Relaxed structures from a DFT study of SiH4 adsorbed on bare α-Al2O3(1-102)

They can include metastable forms and reference structures, such as a clean host or a free molecule. Learned potentials proposed many of the starting structures, and made any amorphous part.

A slab (Al60H4O90Si), relaxed in r2SCAN+rVV10 with the first 50 atoms held:
155
Lattice="10.7983 0 0 0.6738 11.2722 0 0 0 26" pbc="T T F"
O 1.942 0.214 5
O 6.597 0.615 5
O 8.556 2.468 5
O 2.412 2.869 5
O 4.371 4.723 5
O 9.026 5.123 5
O 10.985 6.977 5
O 4.841 7.378 5
O 6.8 9.231 5
O 0.657 9.632 5
Al 8.32 0.701 5.405
Al 1.066 1.7 5.405
Al 4.136 2.955 5.405
Al 7.68 3.955 5.405
Al 10.749 5.21 5.405
Al 3.495 6.209 5.405
Al 6.565 7.464 5.405
Al 10.109 8.464 5.405
Al 2.38 9.719 5.405
Al 5.924 10.718 5.405
O 10.227 0.906 5.92
O 4.373 1.151 5.92
O 6.042 3.16 5.92
O 10.987 3.405 5.92
O 1.858 5.415 5.92
O 6.802 5.66 5.92
O 8.472 7.669 5.92
O 2.618 7.914 5.92
O 4.287 9.924 5.92
O 9.231 10.169 5.92
Al 2.884 0.315 6.686
Al 6.163 1.457 6.686
Al 9.498 2.569 6.686
Al 1.978 3.712 6.686
Al 5.314 4.824 6.686
Al 8.592 5.966 6.686
Al 1.129 7.078 6.686
Al 4.408 8.221 6.686
Al 7.743 9.333 6.686
Al 11.021 10.475 6.686
O 7.975 1.323 7.135
O 1.775 1.754 7.135
O 3.791 3.577 7.135
O 8.389 4.008 7.135
O 10.404 5.831 7.135
O 4.204 6.263 7.135
O 6.22 8.086 7.135
O 10.818 8.517 7.135
O 2.035 10.34 7.135
O 6.633 10.772 7.135
O 5.487 1.726 8.411
O 10.094 2.151 8.412
O 1.302 3.979 8.412
O 5.91 4.407 8.412
O 7.915 6.234 8.412
O 1.724 6.66 8.412
O 3.732 8.487 8.411
O 8.338 8.915 8.412
O 10.345 10.743 8.412
O 4.154 11.17 8.41
Al 8.593 0.926 8.804
Al 1.105 2.052 8.804
Al 4.408 3.182 8.804
Al 7.719 4.306 8.804
Al 11.022 5.436 8.804
Al 3.534 6.562 8.804
Al 6.836 7.69 8.804
Al 10.148 8.815 8.804
Al 2.655 9.944 8.804
Al 5.962 11.07 8.803
O 7.096 0.095 9.497
O 1.234 0.346 9.499
O 2.912 2.35 9.499
O 7.849 2.599 9.498
O 9.525 4.604 9.498
O 3.663 4.854 9.498
O 5.341 6.859 9.499
O 10.276 7.108 9.498
O 1.156 9.113 9.497
O 6.091 9.363 9.499
Al 3.039 0.644 10.195
Al 6.352 1.768 10.189
Al 9.656 2.897 10.191
Al 2.167 4.022 10.192
Al 5.469 5.152 10.191
Al 8.779 6.278 10.191
Al 1.286 7.406 10.191
Al 4.596 8.531 10.196
Al 7.898 9.66 10.191
Al 11.211 10.785 10.191
O 4.85 0.545 10.578
O 9.459 0.969 10.583
O 0.666 2.797 10.585
O 5.274 3.225 10.582
O 7.279 5.052 10.583
O 1.088 5.479 10.583
O 3.094 7.307 10.583
O 7.7 7.733 10.585
O 9.708 9.561 10.583
O 3.516 9.988 10.576
O 2.372 0.938 11.871
O 6.97 1.369 11.859
O 8.984 3.194 11.86
O 2.785 3.626 11.861
O 4.799 5.45 11.861
O 9.397 5.88 11.86
O 0.612 7.704 11.859
O 5.207 8.137 11.871
O 7.228 9.959 11.859
O 1.032 10.389 11.861
Al 5.44 0.123 12.301
Al 8.781 1.237 12.307
Al 1.265 2.375 12.312
Al 4.597 3.492 12.306
Al 7.873 4.634 12.308
Al 0.411 5.744 12.308
Al 3.693 6.896 12.312
Al 7.016 8.002 12.312
Al 10.3 9.14 12.306
Al 2.85 10.257 12.303
O 4.628 10.559 13.043
O 10.571 1.541 13.076
O 4.723 1.792 13.067
O 6.387 3.799 13.073
O 0.531 4.043 13.074
O 2.201 6.053 13.074
O 7.145 6.298 13.076
O 8.814 8.307 13.073
O 2.955 8.552 13.072
O 9.575 10.806 13.073
Al 3.097 0.996 13.617
Al 6.622 1.993 13.584
Al 9.693 3.249 13.587
Al 2.439 4.249 13.587
Al 5.508 5.502 13.589
Al 9.051 6.504 13.587
Al 1.323 7.757 13.585
Al 4.859 8.765 13.625
Al 7.937 10.012 13.585
Al 0.679 11.008 13.581
O 6.383 0.224 13.997
O 8.345 2.079 13.994
O 2.2 2.483 13.996
O 4.162 4.332 13.996
O 8.817 4.735 13.995
O 10.774 6.59 13.995
O 4.631 6.986 14.001
O 6.594 8.845 13.998
O 11.245 9.244 13.998
O 2.404 11.09 14.005
H 3.82 0.593 15.485
H 4.136 9.409 15.493
Si 4.051 10.675 16.277
H 2.696 10.854 16.825
H 5.055 10.559 17.362

A slab (Al60H4O90Si), relaxed in r2SCAN+rVV10 with the first 50 atoms held:
155
Lattice="10.7983 0 0 0.6738 11.2722 0 0 0 26" pbc="T T F"
O 1.942 0.214 5
O 6.597 0.615 5
O 8.556 2.468 5
O 2.412 2.869 5
O 4.371 4.723 5
O 9.026 5.123 5
O 10.985 6.977 5
O 4.841 7.378 5
O 6.8 9.231 5
O 0.657 9.632 5
Al 8.32 0.701 5.405
Al 1.066 1.7 5.405
Al 4.136 2.955 5.405
Al 7.68 3.955 5.405
Al 10.749 5.21 5.405
Al 3.495 6.209 5.405
Al 6.565 7.464 5.405
Al 10.109 8.464 5.405
Al 2.38 9.719 5.405
Al 5.924 10.718 5.405
O 10.227 0.906 5.92
O 4.373 1.151 5.92
O 6.042 3.16 5.92
O 10.987 3.405 5.92
O 1.858 5.415 5.92
O 6.802 5.66 5.92
O 8.472 7.669 5.92
O 2.618 7.914 5.92
O 4.287 9.924 5.92
O 9.231 10.169 5.92
Al 2.884 0.315 6.686
Al 6.163 1.457 6.686
Al 9.498 2.569 6.686
Al 1.978 3.712 6.686
Al 5.314 4.824 6.686
Al 8.592 5.966 6.686
Al 1.129 7.078 6.686
Al 4.408 8.221 6.686
Al 7.743 9.333 6.686
Al 11.021 10.475 6.686
O 7.975 1.323 7.135
O 1.775 1.754 7.135
O 3.791 3.577 7.135
O 8.389 4.008 7.135
O 10.404 5.831 7.135
O 4.204 6.263 7.135
O 6.22 8.086 7.135
O 10.818 8.517 7.135
O 2.035 10.34 7.135
O 6.633 10.772 7.135
O 5.485 1.726 8.414
O 10.088 2.15 8.408
O 1.306 3.979 8.407
O 5.907 4.403 8.415
O 7.915 6.231 8.411
O 1.727 6.66 8.41
O 3.735 8.492 8.411
O 8.34 8.914 8.41
O 10.345 10.744 8.411
O 4.153 11.174 8.414
Al 8.592 0.927 8.804
Al 1.099 2.059 8.797
Al 4.408 3.183 8.806
Al 7.718 4.308 8.803
Al 11.026 5.43 8.802
Al 3.536 6.559 8.805
Al 6.839 7.687 8.803
Al 10.149 8.813 8.804
Al 2.653 9.947 8.802
Al 5.964 11.072 8.804
O 7.095 0.097 9.498
O 1.236 0.351 9.502
O 2.912 2.357 9.511
O 7.844 2.601 9.501
O 9.526 4.602 9.496
O 3.661 4.852 9.511
O 5.343 6.854 9.497
O 10.279 7.104 9.495
O 1.159 9.115 9.493
O 6.094 9.364 9.496
Al 3.038 0.648 10.195
Al 6.348 1.773 10.196
Al 9.639 2.898 10.196
Al 2.178 4.021 10.214
Al 5.474 5.145 10.2
Al 8.782 6.272 10.191
Al 1.285 7.407 10.187
Al 4.6 8.53 10.184
Al 7.904 9.66 10.186
Al 11.207 10.787 10.189
O 0.658 2.803 10.548
O 4.848 0.544 10.585
O 9.46 0.972 10.585
O 5.26 3.221 10.595
O 7.283 5.043 10.585
O 1.096 5.474 10.578
O 3.098 7.312 10.573
O 7.706 7.731 10.578
O 9.71 9.562 10.578
O 3.517 9.993 10.58
O 0.613 7.71 11.848
O 2.363 0.975 11.874
O 6.967 1.371 11.864
O 9.001 3.178 11.882
O 2.746 3.59 11.946
O 4.79 5.44 11.86
O 9.403 5.871 11.853
O 5.22 8.13 11.851
O 7.241 9.955 11.856
O 1.028 10.387 11.855
Al 1.225 2.411 12.236
Al 5.472 0.12 12.296
Al 8.799 1.258 12.323
Al 4.568 3.492 12.334
Al 7.893 4.611 12.317
Al 0.412 5.725 12.298
Al 3.699 6.888 12.296
Al 7.033 7.996 12.304
Al 10.308 9.145 12.306
Al 2.824 10.211 12.289
O 0.543 4.004 13.019
O 2.203 6.082 13.041
O 4.65 10.547 13.042
O 10.612 1.532 13.078
O 4.694 1.781 13.091
O 6.389 3.787 13.074
O 7.147 6.296 13.062
O 8.821 8.306 13.071
O 2.972 8.54 13.061
O 9.586 10.81 13.079
Al 3.118 0.9 13.551
Al 6.631 1.993 13.595
Al 5.52 5.495 13.586
Al 9.055 6.499 13.581
Al 1.324 7.744 13.576
Al 4.876 8.744 13.582
Al 7.948 10.01 13.589
Al 0.696 11.004 13.606
Al 9.72 3.251 13.703
Al 2.413 4.377 13.745
O 6.387 0.222 13.989
O 8.352 2.068 14.004
O 4.176 4.323 13.994
O 8.806 4.744 13.993
O 10.78 6.572 13.972
O 4.638 6.981 13.986
O 6.596 8.842 13.989
O 11.255 9.234 13.99
O 2.439 11.041 13.96
O 2.223 2.382 14.2
H 1.718 4.355 15.276
H 10.65 3.223 15.373
Si 1.265 2.64 15.586
H 0.76 1.231 15.779
H 1.883 2.904 16.906
